Relaxed structures from a DFT study of H on N's site in GaAl7N8 (Cm)

They can include metastable forms and reference structures, such as a clean host or a free molecule. Learned potentials proposed many of the starting structures, and made any amorphous part.

A periodic cell (Al56Ga8HN63, charge +1, atomic moments summing to 0.5 μB), relaxed in r2SCAN:
128
Lattice="-10.0192 -6.2314 0.0014 10.0192 -6.2314 -0.0014 -0.0004 -6.2314 10.7936" pbc="T T T"
N -1.907 -9.356 0
N 3.047 -9.351 0.003
N -6.925 -6.214 0.021
Al -4.99 -6.241 0.002
N -1.96 -6.242 0.001
N 3.102 -6.235 0.01
Al 5.014 -6.234 0.001
N -1.909 -3.124 0.001
N 3.044 -3.109 0.006
Ga 4.999 -3.12 0.001
Al -2.504 -10.923 0.889
N 0.611 -7.867 0.92
Al -7.523 -7.781 0.915
N -4.395 -7.761 0.925
Al -2.507 -7.792 0.916
Al 2.513 -7.785 0.916
N 5.613 -7.764 0.927
Al 7.504 -7.811 0.907
N -4.409 -4.708 0.933
Al -2.499 -4.677 0.908
Al 2.506 -4.676 0.911
N 5.626 -4.707 0.924
N 0.611 -4.642 0.919
N 0.6 -1.542 0.901
Al 2.729 -10.89 0.972
H 0.988 -10.585 1.355
N -1.843 -10.899 2.674
N -6.904 -7.784 2.703
Al -5.001 -7.791 2.705
N -1.888 -7.799 2.7
Al 0.005 -7.788 2.709
N 3.114 -7.785 2.707
Al 5.017 -7.786 2.708
N 8.127 -7.791 2.694
Al -4.949 -4.677 2.74
N -1.902 -4.671 2.703
Al 0.001 -4.669 2.697
N 3.115 -4.677 2.703
Al 5.01 -4.677 2.7
Al 0.001 -1.551 2.685
Al 0.023 -10.879 2.841
N 3.17 -10.907 2.763
N 0.624 -3.105 3.545
Al -2.479 -12.468 3.591
N 0.622 -12.459 3.591
Al 2.533 -12.474 3.616
N -4.407 -9.354 3.593
Al -7.498 -9.349 3.597
Al -2.509 -9.344 3.59
N 0.648 -9.322 3.598
Al 2.55 -9.332 3.628
N 5.617 -9.336 3.611
Al 7.518 -9.342 3.598
N -4.366 -6.246 3.574
Al -2.473 -6.237 3.604
N 0.593 -6.229 3.591
Al 2.498 -6.225 3.597
N 5.649 -6.227 3.556
N -1.888 -12.466 5.389
Al 0.015 -12.466 5.409
N 3.061 -12.467 5.411
Al -5 -9.354 5.396
N -1.953 -9.355 5.388
N -6.907 -9.35 5.396
Ga -0.004 -9.338 5.432
N 3.119 -9.344 5.42
Al 5.026 -9.343 5.411
N 8.07 -9.348 5.396
Ga -5.003 -6.237 5.409
N -1.894 -6.237 5.402
Al 0.011 -6.233 5.396
N 3.058 -6.232 5.395
Ga 5.012 -6.232 5.394
Ga 0.002 -3.115 5.385
Al -2.497 -14.019 6.301
N 0.622 -13.991 6.315
Al 2.516 -14.032 6.307
Al -7.507 -10.902 6.301
N -4.39 -10.877 6.322
Al -2.499 -10.915 6.3
N 0.62 -10.94 6.324
Al 2.515 -10.903 6.314
N 5.627 -10.874 6.325
Al 7.52 -10.912 6.296
N -4.395 -7.831 6.322
Al -2.504 -7.792 6.297
N 0.622 -7.754 6.324
Al 2.517 -7.787 6.314
N 5.631 -7.816 6.327
N 0.618 -4.702 6.308
Al -5.007 -14.025 8.103
N -1.891 -14.025 8.099
Al 0.006 -14.015 8.086
N 3.11 -14.033 8.103
N -6.904 -10.906 8.099
Al -5.003 -10.91 8.097
N -1.897 -10.92 8.094
Al 0.003 -10.913 8.104
N 3.106 -10.903 8.107
Al 5.003 -10.904 8.099
N 8.12 -10.917 8.094
Al -5.011 -7.799 8.096
N -1.902 -7.796 8.09
Al -0.005 -7.803 8.089
N 3.115 -7.79 8.111
Al -0.003 -4.688 8.078
N 0.631 -6.244 8.921
Al -2.502 -15.588 8.976
N 0.606 -15.592 8.979
Al 2.511 -15.588 8.983
Al -7.498 -12.46 8.993
N -4.418 -12.467 9.002
Al -2.512 -12.47 8.989
N 0.626 -12.472 8.961
Al 2.525 -12.468 8.998
N 5.583 -12.468 8.986
Al 7.477 -12.476 8.96
N -4.383 -9.353 8.958
Al -2.484 -9.357 8.988
N 0.59 -9.351 8.993
N 5.632 -9.351 8.961
Al 2.494 -9.347 8.995
Al -0.044 -15.533 10.713
Ga 9.94 -12.447 10.714
Ga -0.007 -12.463 10.791
N 7.999 -12.493 10.765
Ga -4.989 -9.341 10.785
Al -0.001 -9.342 10.789

A periodic cell (Al56Ga8HN63, charge +2), relaxed in r2SCAN:
128
Lattice="-10.0192 -6.2314 0.0014 10.0192 -6.2314 -0.0014 -0.0004 -6.2314 10.7936" pbc="T T T"
N -1.904 -9.354 0.005
N -1.985 -6.23 0
N 3.095 -6.237 0.003
Al 4.998 -6.221 0
N 8.065 -6.218 0.002
N -1.923 -3.114 0.008
Al -0.01 -3.134 0.003
Al -2.525 -10.897 0.911
H 0.436 -10.89 0.911
Al 3.04 -10.915 0.903
Al -7.505 -7.795 0.914
N -4.396 -7.777 0.93
Al -2.513 -7.79 0.921
N 0.607 -7.834 0.926
Al 2.504 -7.78 0.914
Al 7.507 -7.794 0.919
N 5.622 -7.739 0.929
N -4.491 -4.706 0.923
Al -2.536 -4.669 0.909
Al 2.501 -4.68 0.908
N 5.618 -4.706 0.924
N 0.604 -4.643 0.929
N 0.612 -1.574 0.927
N -1.899 -10.901 2.695
N 3.128 -10.912 2.724
N -6.912 -7.786 2.7
Al -5.012 -7.795 2.71
N -1.902 -7.797 2.702
Al -0.01 -7.784 2.707
N 3.105 -7.787 2.698
Al 5.004 -7.781 2.709
N 8.116 -7.789 2.701
Al 10.008 -7.797 2.709
N -1.927 -4.669 2.696
Al -0.017 -4.673 2.704
N 3.101 -4.678 2.699
Al 4.997 -4.675 2.704
Al 5.059 -10.908 2.763
Al -0.061 -10.904 2.862
N 0.633 -9.349 3.54
Al -2.507 -12.473 3.606
N 0.598 -12.462 3.586
Al 2.506 -12.475 3.599
Al -7.502 -9.351 3.601
N -4.421 -9.352 3.598
Al -2.529 -9.335 3.603
Al 2.531 -9.338 3.602
N 5.607 -9.335 3.605
Al 7.51 -9.343 3.604
N -4.378 -6.246 3.572
Al -2.484 -6.236 3.608
N 0.584 -6.232 3.592
Al 2.492 -6.229 3.596
N 5.629 -6.227 3.559
N 0.618 -3.116 3.554
N -1.898 -12.462 5.394
Al 0.004 -12.469 5.415
N 3.051 -12.463 5.393
Ga 5.005 -12.467 5.408
N -6.914 -9.348 5.399
Al -5.009 -9.348 5.401
N -1.951 -9.347 5.393
Ga -0.003 -9.34 5.413
N 3.107 -9.349 5.396
Al 5.014 -9.343 5.407
N 8.064 -9.348 5.398
N -1.9 -6.23 5.402
Al 0.003 -6.226 5.396
N 3.05 -6.233 5.394
Ga 5.003 -6.229 5.398
Ga -0.005 -3.121 5.394
Al -2.502 -14.018 6.302
N 0.62 -13.994 6.315
Al 2.514 -14.026 6.302
Al -7.508 -10.903 6.3
N -4.393 -10.872 6.316
Al -2.503 -10.908 6.301
N 0.612 -10.936 6.317
Al 2.508 -10.902 6.303
N 5.62 -10.872 6.321
Al 7.513 -10.909 6.3
N -4.393 -7.824 6.321
Al -2.501 -7.784 6.302
N 0.619 -7.751 6.316
Al 2.514 -7.793 6.3
N 5.626 -7.819 6.318
N 0.616 -4.706 6.323
N -1.895 -14.025 8.1
Al 0 -14.01 8.081
N 3.107 -14.027 8.101
N -6.905 -10.902 8.099
Al -5.004 -10.905 8.087
N -1.898 -10.907 8.096
Al 0 -10.905 8.097
N 3.103 -10.903 8.099
Al 5.002 -10.905 8.096
N 8.118 -10.909 8.099
Al 10.009 -10.903 8.083
Al -5.012 -7.786 8.09
N -1.891 -7.778 8.1
Al 0.003 -7.796 8.084
N 3.108 -7.794 8.098
Al 5.009 -7.795 8.087
N -4.379 -9.345 8.942
Al -2.51 -15.583 8.978
N 0.595 -15.587 8.998
Al 2.503 -15.583 8.976
Al -7.482 -12.462 8.98
N -4.411 -12.466 8.978
Al -2.509 -12.465 8.976
N 0.613 -12.466 8.963
Al 2.513 -12.464 8.993
N 5.595 -12.463 8.999
Al 7.489 -12.459 8.973
Al -2.482 -9.344 8.984
N 0.581 -9.342 9.002
Al 2.489 -9.349 8.987
N 5.623 -9.348 8.958
N 0.635 -6.215 8.966
Al -0.061 -15.444 10.711
Ga -0.061 -6.359 10.712
N 3.051 -15.569 10.785
Ga 5.052 -15.522 10.757
N -6.891 -12.49 10.782
Al -4.955 -12.516 10.762
Ga -0.024 -12.443 10.79
Ga 4.99 -9.358 10.789
N 3.038 -9.349 10.792

A periodic cell (Al56Ga8HN63), relaxed in r2SCAN:
128
Lattice="-10.0192 -6.2314 0.0014 10.0192 -6.2314 -0.0014 -0.0004 -6.2314 10.7936" pbc="T T T"
N 3.017 -9.38 0.01
Al -0.065 -9.255 0.016
Al 5.024 -6.231 -0.001
N 8.132 -6.199 0.019
Ga -5.015 -3.122 0.005
N -1.901 -3.11 0.002
Ga 0.158 -12.328 0.085
Al 2.54 -10.999 0.859
Al -2.495 -10.892 0.915
Al -7.505 -7.816 0.902
N -4.394 -7.766 0.926
Al -2.51 -7.788 0.908
N 0.634 -7.753 0.903
Al 2.509 -7.783 0.902
N 5.635 -7.759 0.916
Al 7.549 -7.771 0.899
N -4.398 -4.713 0.917
Al -2.5 -4.664 0.905
Al 2.511 -4.686 0.902
N 5.629 -4.71 0.925
N 0.618 -4.622 0.922
N 0.629 -1.597 0.922
H -0.199 -9.829 1.517
N -1.949 -10.921 2.737
N 3.083 -10.923 2.672
N -6.91 -7.792 2.7
Al -5.012 -7.792 2.702
N -1.899 -7.805 2.699
Al 0.005 -7.82 2.686
N 3.111 -7.795 2.693
Al 5.011 -7.795 2.695
N 8.119 -7.797 2.703
Al -5.014 -4.686 2.691
N -1.9 -4.675 2.698
Al 0.003 -4.673 2.699
N 3.11 -4.685 2.699
Al 5.012 -4.682 2.702
Al 0.001 -1.557 2.687
Al -0.067 -10.845 2.77
Al -2.51 -12.484 3.61
Al 2.483 -12.472 3.583
N 0.577 -12.438 3.578
Al -7.501 -9.354 3.597
Al 2.529 -9.352 3.6
N 5.595 -9.36 3.587
Al 7.505 -9.354 3.587
N -4.43 -9.349 3.603
Al -2.532 -9.345 3.607
N 0.65 -9.336 3.626
N -4.387 -6.235 3.556
Al -2.484 -6.238 3.594
N 0.586 -6.241 3.592
Al 2.49 -6.24 3.589
N 5.619 -6.245 3.564
N 0.623 -3.112 3.561
N -1.907 -12.467 5.405
Al -0.003 -12.462 5.4
N 3.045 -12.471 5.384
N -6.916 -9.353 5.401
N 3.117 -9.359 5.397
Al 5.019 -9.356 5.394
N 8.056 -9.353 5.39
Al -5.012 -9.349 5.403
N -1.962 -9.346 5.404
Ga -0.006 -9.338 5.435
Ga -5.016 -6.237 5.392
N -1.904 -6.237 5.398
Al 0.004 -6.235 5.398
N 3.044 -6.238 5.393
Ga 4.996 -6.238 5.397
Ga -0.008 -3.121 5.393
Al -2.504 -14.023 6.299
N 0.612 -13.992 6.319
Al 2.506 -14.031 6.303
Al -7.519 -10.907 6.302
N -4.402 -10.877 6.32
Al -2.508 -10.91 6.306
N 0.613 -10.944 6.324
Al 2.507 -10.91 6.3
N 5.626 -10.882 6.315
Al 7.52 -10.916 6.302
N -4.401 -7.823 6.325
Al -2.504 -7.784 6.313
N 0.613 -7.75 6.339
Al 2.504 -7.803 6.298
N 5.624 -7.828 6.311
N 0.608 -4.704 6.325
N -1.898 -14.018 8.089
Al -0.002 -14.018 8.098
N 3.11 -14.034 8.103
N -6.909 -10.907 8.097
Al -5.008 -10.908 8.098
N -1.9 -10.907 8.099
Al 0.001 -10.904 8.098
N 3.115 -10.913 8.09
Al 5.015 -10.914 8.093
N 8.124 -10.908 8.093
Al -5.003 -7.79 8.106
N -1.897 -7.784 8.107
Al 0.004 -7.782 8.12
N 3.116 -7.807 8.084
Al 5.01 -7.798 8.086
Al 0.002 -4.685 8.111
N 0.624 -12.461 8.948
N 5.624 -9.353 8.943
Al -2.507 -15.579 8.969
N 0.581 -15.582 9.026
Al 2.487 -15.591 8.991
Al -7.494 -12.482 8.975
N -4.409 -12.471 8.981
Al -2.51 -12.465 8.983
Al 2.521 -12.467 8.991
N 5.624 -12.465 8.999
Al 7.541 -12.456 9.013
N -4.392 -9.353 8.964
N 0.598 -9.351 8.993
Al 2.502 -9.357 8.984
Al -2.489 -9.345 8.998
N 0.638 -6.234 8.959
N -1.952 -15.563 10.76
N -6.866 -12.521 10.764
Al -4.976 -12.481 10.781
N -1.961 -12.458 10.788
N 3.12 -12.471 10.787
Ga -0.002 -12.422 10.781
N 3.062 -9.366 10.783
Ga 5.014 -9.357 10.785
Al 0.007 -9.329 10.791

A periodic cell (Al56Ga8HN63, charge -2), relaxed in r2SCAN:
128
Lattice="-10.0192 -6.2314 0.0014 10.0192 -6.2314 -0.0014 -0.0004 -6.2314 10.7936" pbc="T T T"
Ga -0.097 -12.204 0.021
N 3.081 -9.356 0.009
Ga -5.006 -9.342 0.006
N -6.915 -6.185 0.033
Al -5.02 -6.214 0.021
N 3.132 -6.223 0.004
Al 5.053 -6.237 0.003
Ga -5.01 -3.134 0.012
N -1.899 -3.129 -0.001
Al 0.008 -3.062 0.006
N 3.045 -3.089 0.008
Al -0.048 -9.473 0.099
Al -2.445 -10.921 0.878
Al -2.51 -7.795 0.893
N 0.652 -7.781 0.868
Al 2.517 -7.795 0.904
N 5.605 -7.783 0.942
Al 7.498 -7.815 0.901
Al -7.543 -7.737 0.908
N -4.406 -7.741 0.928
N -4.361 -4.709 0.939
Al -2.477 -4.678 0.905
Al 2.517 -4.667 0.903
N 5.627 -4.699 0.923
N 0.621 -4.608 0.915
N 0.587 -1.511 0.894
Al 2.466 -10.861 1.06
H -0.453 -9.592 1.65
Al 0.133 -10.817 2.537
Al 0.018 -7.886 2.643
Al 0.01 -13.983 2.673
N -1.898 -10.948 2.705
N -6.903 -7.78 2.708
Al -5.001 -7.79 2.704
N -1.893 -7.811 2.69
N 3.123 -7.791 2.712
Al 5.014 -7.799 2.712
N 8.128 -7.805 2.695
Al -4.926 -4.682 2.736
N -1.885 -4.679 2.705
Al 0.018 -4.678 2.693
N 3.113 -4.68 2.706
Al 5.024 -4.684 2.693
N 3.254 -10.911 2.814
N 0.625 -3.104 3.549
Al -2.476 -12.472 3.587
N 0.606 -12.44 3.581
Al 2.506 -12.445 3.598
N -4.414 -9.356 3.598
Al -2.491 -9.386 3.569
Al 2.542 -9.359 3.619
Al -7.498 -9.342 3.593
N 5.646 -9.336 3.619
Al 7.537 -9.346 3.595
N -4.338 -6.258 3.577
Al -2.45 -6.26 3.594
N 0.584 -6.253 3.579
Al 2.486 -6.244 3.589
N 5.635 -6.241 3.567
N 0.675 -9.332 3.658
N -1.902 -12.47 5.4
Al 0.008 -12.45 5.376
N 3.053 -12.471 5.415
N -6.917 -9.351 5.403
Al -5.006 -9.356 5.393
N -1.966 -9.359 5.392
N 8.07 -9.352 5.4
Ga -10.015 -9.343 5.393
Ga -0.004 -9.346 5.418
N 3.128 -9.338 5.435
Al 5.025 -9.346 5.406
Ga -5.013 -6.238 5.392
N -1.894 -6.243 5.401
Al 0.014 -6.243 5.391
N 3.043 -6.231 5.4
Ga 5 -6.236 5.393
Al -2.495 -14.017 6.303
N 0.607 -13.985 6.328
Al 2.498 -14.029 6.314
Al -7.523 -10.904 6.316
N -4.401 -10.879 6.325
Al -2.503 -10.916 6.301
N 0.612 -10.943 6.333
Al 2.504 -10.899 6.309
N 5.628 -10.88 6.316
Al 7.523 -10.919 6.297
N -4.403 -7.833 6.32
Al -2.506 -7.801 6.293
N 0.61 -7.752 6.343
Al 2.498 -7.789 6.322
N 5.628 -7.817 6.329
N 0.604 -4.704 6.323
Al -0.011 -17.147 8.129
Al -5.021 -14.014 8.106
N -1.9 -14.017 8.091
Al 0.004 -14.034 8.126
N 3.098 -14.041 8.107
N -6.91 -10.901 8.105
Al -5.014 -10.907 8.106
N -1.899 -10.916 8.096
Al 0.004 -10.91 8.104
N 3.097 -10.896 8.104
Al 4.991 -10.905 8.088
N 8.101 -10.919 8.088
Al -5.025 -7.807 8.097
N -1.909 -7.801 8.08
Al -0.007 -7.777 8.116
N 3.105 -7.775 8.116
N 5.602 -9.349 8.939
N 0.618 -6.242 8.945
Al -2.519 -15.58 8.973
N 0.589 -15.595 9.033
Al 2.484 -15.593 9.026
N -4.418 -12.461 9.006
Al -2.512 -12.469 8.996
N 0.631 -12.461 8.95
Al 2.528 -12.467 9.005
N 5.561 -12.47 8.961
Al 7.464 -12.485 8.966
Al -7.525 -12.446 9.032
N -4.379 -9.355 8.958
Al -2.486 -9.352 8.995
N 0.586 -9.346 8.994
Al 2.491 -9.335 9.001
N -1.999 -15.546 10.74
N 7.898 -12.537 10.743
N -1.947 -12.459 10.789
Ga 0.013 -12.452 10.79

A periodic cell (Al28Ga4HN31, charge -1, atomic moments summing to 0.5 μB), relaxed in r2SCAN:
64
Lattice="-5.0094 -6.2314 -5.3961 5.0094 -6.2314 5.3961 -5.0098 -6.2314 5.3975" pbc="T T T"
Al -5.019 -7.772 -2.672
N -4.364 -9.332 -1.829
Al -2.469 -9.337 -1.767
N -4.425 -6.218 -1.767
Al -2.523 -6.211 -1.779
Al -4.98 -12.455 0.03
N -6.852 -9.25 0.025
Ga -4.946 -9.313 0.022
N -1.892 -9.347 0.041
Ga -0.008 -6.251 0.026
N -1.96 -6.222 0.029
N -1.919 -3.12 0.032
Al -0.013 -3.084 0.027
N -6.883 -12.453 0.059
Ga -0.096 -12.301 0.087
Al -2.472 -10.915 0.935
Al -7.449 -10.823 0.889
N 0.612 -7.874 0.939
Al -2.483 -7.785 0.945
Al -2.512 -4.667 0.948
N 0.593 -4.633 0.947
N 0.586 -1.534 0.939
N -4.382 -10.919 0.952
N -4.37 -7.728 0.96
N -6.929 -13.995 2.735
Al -5.033 -13.997 2.732
N -1.912 -14.024 2.737
N -6.895 -10.895 2.73
Al -4.994 -10.893 2.729
Al 0.006 -10.888 2.667
Al -5.017 -7.776 2.734
N -1.91 -7.773 2.748
Al -0.013 -7.797 2.726
N -1.914 -4.655 2.745
Al -0.015 -4.657 2.731
N -1.921 -10.888 2.753
N -4.453 -15.538 3.593
N -4.388 -12.45 3.589
Al -2.491 -12.457 3.63
N -4.428 -9.334 3.627
Al -2.524 -9.331 3.632
N 0.604 -9.333 3.614
Al 2.498 -9.343 3.618
N -4.416 -6.242 3.587
N 0.57 -6.224 3.602
Al 2.472 -6.234 3.609
Al -2.542 -15.579 3.665
Al -2.526 -6.201 3.67
H -3.629 -16.967 5.154
N -1.913 -12.439 5.438
Al 0 -12.445 5.432
N -1.988 -9.325 5.441
Ga -0.033 -9.339 5.437
N 2.925 -6.276 5.406
Al -4.943 -15.754 5.45
Al -2.498 -14.005 6.335
Al -2.522 -10.89 6.337
Al 2.473 -7.81 6.341
Al -2.526 -7.748 6.337
N 0.602 -10.924 6.353
N 0.586 -7.759 6.359
N -1.91 -14.014 8.126
N -1.91 -10.905 8.127
Al -0.005 -10.903 8.143

A periodic cell (Al28Ga4HN31, charge -1, atomic moments summing to 0.4 μB), relaxed in r2SCAN:
64
Lattice="-5.0094 -6.2314 -5.3961 5.0094 -6.2314 5.3961 -5.0098 -6.2314 5.3975" pbc="T T T"
H -3.629 -5.466 -3.7
Al -4.981 -7.775 -2.708
N -4.357 -9.347 -1.857
Al -7.498 -9.342 -1.801
Al -2.464 -9.322 -1.818
Al -2.501 -6.191 -1.836
Al -2.443 -3.112 -1.811
N -4.414 -6.271 -1.718
N -6.837 -12.442 -0.016
N -6.896 -9.331 -0.006
Ga -4.947 -9.326 -0.002
N -1.896 -9.317 -0.018
Al -4.993 -6.239 0.041
N -1.932 -6.218 -0.014
N -1.885 -3.11 -0.001
Ga -0.05 -12.232 0.133
N -4.343 -10.922 0.916
Al -2.429 -10.904 0.889
Al -2.472 -7.775 0.9
N 0.633 -7.835 0.893
Al -2.479 -4.664 0.897
N 0.631 -4.63 0.905
N 0.624 -1.551 0.902
Al -7.385 -10.901 0.959
N -4.364 -7.745 0.964
Al 0.036 -11.029 2.606
N -6.886 -13.988 2.687
Al -4.988 -14.003 2.676
N -1.874 -14.024 2.694
Al -4.904 -10.88 2.714
N -1.887 -10.893 2.72
Al -4.973 -7.758 2.746
N -1.866 -7.776 2.697
Al 0.029 -7.815 2.669
N -1.878 -4.66 2.693
Al 0.02 -4.67 2.685
N -6.757 -10.863 2.762
N -4.335 -12.465 3.548
N 0.657 -9.416 3.472
N -4.39 -15.552 3.553
Al -2.45 -12.467 3.601
N -4.36 -9.314 3.611
Al -2.471 -9.326 3.595
N -4.37 -6.194 3.604
Al -2.472 -6.212 3.61
N 0.608 -6.241 3.551
Al 2.508 -6.23 3.566
Al -4.968 -15.645 5.368
Ga -4.995 -12.463 5.373
N -1.891 -12.458 5.416
Ga 0.021 -9.363 5.353
Al -4.983 -9.309 5.393
N -1.929 -9.326 5.396
N 2.961 -6.258 5.356
Al 0.076 -6.225 5.376
Al -2.481 -14.028 6.301
Al -2.485 -10.89 6.296
N 0.635 -10.93 6.317
N 0.626 -7.773 6.29
Al 2.52 -7.795 6.291
Al -2.496 -7.734 6.289
N -1.868 -14.009 8.091
N -1.877 -10.894 8.09
Al 0.028 -10.893 8.101

A periodic cell (Al28Ga4HN31, charge +2), relaxed in HSE06:
64
Lattice="-5.0094 -6.2314 -5.3961 5.0094 -6.2314 5.3961 -5.0098 -6.2314 5.3975" pbc="T T T"
Al -5.018 -7.787 -2.695
Al -7.512 -9.351 -1.814
Al -2.491 -9.35 -1.823
N -4.382 -9.338 -1.85
N -4.413 -6.227 -1.808
Al -2.504 -6.241 -1.801
Al -2.481 -3.1 -1.795
N -1.959 -12.446 0.004
N -1.91 -9.355 0.004
N -6.968 -9.345 -0.002
Ga -4.977 -9.31 -0.028
Al -5.007 -6.231 0.018
N -1.951 -6.23 -0.004
Ga -0.005 -6.209 0.008
N -1.895 -3.107 -0.001
Al 0.006 -3.126 0.009
Al -7.111 -10.915 0.906
N -4.452 -10.933 0.922
Al -2.533 -10.897 0.905
H 0.506 -10.898 0.908
N -4.386 -7.753 0.92
Al -2.498 -7.776 0.915
N 0.622 -7.837 0.921
Al -2.492 -4.664 0.902
N 0.625 -4.639 0.926
N 0.622 -1.563 0.924
N -6.903 -14.016 2.701
Al -5.005 -14.009 2.685
N -1.901 -14.025 2.702
N -6.904 -10.906 2.718
Al -4.974 -10.901 2.745
N -1.912 -10.899 2.691
Al -5.006 -7.792 2.689
N -1.9 -7.788 2.702
Al -0.006 -7.788 2.696
N -1.899 -4.668 2.701
Al 0.001 -4.671 2.699
Al -0.07 -10.907 2.866
N 0.627 -9.352 3.54
N -4.411 -15.582 3.597
N -4.386 -12.469 3.571
Al -2.495 -12.481 3.604
N -4.415 -9.334 3.608
Al -2.519 -9.325 3.6
N -4.381 -6.216 3.569
Al -2.475 -6.224 3.585
N 0.598 -6.237 3.582
Al 2.493 -6.223 3.571
Al -5.078 -15.426 5.302
Ga -5.074 -6.352 5.319
N -1.899 -12.464 5.395
N -1.949 -9.342 5.391
Ga -0.001 -9.345 5.41
Al 0.043 -6.262 5.369
N -1.888 -6.244 5.388
Al -2.488 -14.01 6.308
Al -2.492 -10.907 6.296
N 0.62 -10.934 6.313
Al -2.486 -7.79 6.306
N 0.624 -7.761 6.312
Al 2.51 -7.803 6.309
N -1.893 -14.013 8.1
N -1.897 -10.907 8.094
Al -0.006 -10.9 8.084

A periodic cell (Al28Ga4HN31, charge +1, net moment 1 μB), relaxed in HSE06:
64
Lattice="-5.0094 -6.2314 -5.3961 5.0094 -6.2314 5.3961 -5.0098 -6.2314 5.3975" pbc="T T T"
Al -5.016 -7.777 -2.721
N -4.397 -9.341 -1.865
Al -7.517 -9.354 -1.82
Al -2.505 -9.354 -1.83
N -4.403 -6.232 -1.805
Al -2.495 -6.244 -1.793
Al -2.48 -3.11 -1.788
N -6.927 -12.445 0.006
N -6.973 -9.358 -0.009
N -1.925 -9.352 -0.011
Ga -4.996 -9.341 -0.029
Al -5.009 -6.239 0.009
N -1.951 -6.242 0.004
Ga -0.003 -6.237 -0.003
N -1.899 -3.119 0.003
N -4.415 -10.936 0.918
Al -2.506 -10.916 0.883
N 0.601 -7.878 0.902
N -4.399 -7.771 0.902
Al -2.507 -7.791 0.91
Al -2.501 -4.673 0.898
N 0.613 -4.644 0.907
N 0.6 -1.533 0.892
Al -7.295 -10.897 0.96
H 0.968 -10.619 1.346
N -6.913 -14.018 2.696
Al -5.012 -14.009 2.686
N -1.901 -14.027 2.694
Al -4.967 -10.909 2.726
N -1.861 -10.901 2.672
Al -5.014 -7.811 2.675
N -1.902 -7.793 2.7
Al -0.009 -7.797 2.691
N -1.909 -4.672 2.694
Al -0.013 -4.671 2.681
N -6.861 -10.915 2.753
Al 0.009 -10.886 2.836
N -4.388 -6.253 3.509
N -4.413 -15.583 3.571
N -4.367 -12.473 3.563
Al -2.474 -12.475 3.59
N -4.403 -9.346 3.595
Al -2.507 -9.337 3.587
N 0.627 -9.325 3.591
Al -2.495 -6.228 3.586
N 0.568 -6.233 3.569
Al 2.465 -6.24 3.557
Al -5.07 -15.547 5.303
N -1.906 -12.471 5.392
Al -5.006 -9.337 5.393
N -1.968 -9.34 5.391
Ga -0.019 -9.338 5.423
N 2.982 -6.257 5.365
Al 0.019 -6.24 5.378
Al -2.507 -14.028 6.292
Al -2.503 -10.91 6.291
N 0.61 -10.938 6.305
Al -2.513 -7.773 6.296
N 0.604 -7.753 6.317
Al 2.497 -7.812 6.298
N -1.907 -14.028 8.084
N -1.908 -10.916 8.088
Al -0.008 -10.919 8.08
Ga -0.086 -12.452 10.699

A periodic cell (Al28Ga4HN31), relaxed in HSE06:
64
Lattice="-5.0094 -6.2314 -5.3961 5.0094 -6.2314 5.3961 -5.0098 -6.2314 5.3975" pbc="T T T"
Al -5.017 -7.788 -2.746
N -4.404 -9.354 -1.883
Al -7.528 -9.369 -1.828
Al -2.514 -9.366 -1.841
Al -2.492 -6.258 -1.801
N -4.405 -6.226 -1.845
Al -2.499 -3.146 -1.81
Al -0.072 -9.45 -0.069
N -6.934 -12.445 0.012
Ga -0.082 -12.29 -0.012
N -6.949 -9.366 -0.035
Ga -4.989 -9.351 -0.04
N -1.964 -9.355 -0.028
N -1.962 -6.259 -0.001
Ga -0.013 -6.276 -0.014
Al -5.015 -6.244 -0.021
N -1.915 -3.137 -0.009
N -4.417 -10.945 0.91
Al -2.502 -10.938 0.866
N 0.575 -7.919 0.887
N -4.414 -7.773 0.895
Al -2.522 -7.806 0.901
Al -2.513 -4.689 0.888
N 0.592 -4.663 0.89
N 0.579 -1.536 0.875
Al -7.294 -10.882 0.986
H 1.274 -10.315 1.583
N -6.918 -14.034 2.685
Al -5.016 -14.036 2.689
N -1.904 -14.044 2.678
Al -4.939 -10.93 2.727
N -1.881 -10.909 2.67
Al 0.026 -10.892 2.696
Al -5.023 -7.806 2.685
N -1.915 -7.8 2.695
Al -0.019 -7.818 2.683
N -1.918 -4.687 2.683
Al -0.022 -4.687 2.669
N -6.801 -10.949 2.78
N -4.409 -6.259 3.524
N -4.425 -15.608 3.565
N -4.359 -12.503 3.561
Al -2.472 -12.489 3.576
N -4.402 -9.352 3.584
Al -2.51 -9.35 3.582
N 0.597 -9.346 3.592
Al 2.464 -6.267 3.553
Al -2.522 -6.235 3.592
N 0.558 -6.249 3.557
N 2.947 -6.284 5.346
N -1.916 -12.488 5.383
N -1.986 -9.352 5.392
Ga -0.038 -9.357 5.408
Al -5.017 -9.331 5.377
Al 0.017 -6.252 5.376
Al -2.528 -14.062 6.277
N 0.597 -10.953 6.292
Al -2.523 -10.926 6.281
Al -2.541 -7.778 6.287
N 0.584 -7.777 6.313
Al 2.484 -7.82 6.278
N -1.922 -14.056 8.067
N -1.919 -10.934 8.075
Al -0.013 -10.943 8.072
